Relaxed structures from a DFT study of the gas-phase abstraction Pt(MeCp)(CH3)3 + Cl → Pt(cyclo[C(CH2)CHCHCHCH])(CH3)3 + HCl

They can include metastable forms and fragments. Learned potentials proposed many of the starting structures.

The reactants' complex (9 C, 1 Cl, 16 H and 1 Pt atoms, doublet), relaxed in ωB97X-D3(BJ):
27
pbc="F F F"
Pt 0.949 -0.268 -0.367
C 0.661 -0.988 -2.259
H 0.951 -2.054 -2.275
H -0.396 -0.914 -2.567
H 1.269 -0.464 -3.013
C 2.929 -0.161 -0.747
H 3.335 -1.124 -0.39
H 3.383 0.65 -0.161
H 3.153 -0.042 -1.816
C 0.76 1.568 -1.182
H 0.59 2.239 -0.329
H -0.091 1.577 -1.876
H 1.676 1.853 -1.715
C -1.959 1.664 1.829
H -2.535 1.726 2.764
H -2.474 2.233 1.041
H -0.978 2.14 2.011
C -1.716 0.255 1.427
C -1.549 -0.864 2.296
H -1.594 -0.817 3.385
C -1.222 -1.962 1.536
H -0.987 -2.963 1.903
C -1.194 -1.562 0.123
H -1.132 -2.25 -0.72
C -1.486 -0.203 0.06
H -1.756 0.362 -0.832
Cl 1.413 0.368 1.878
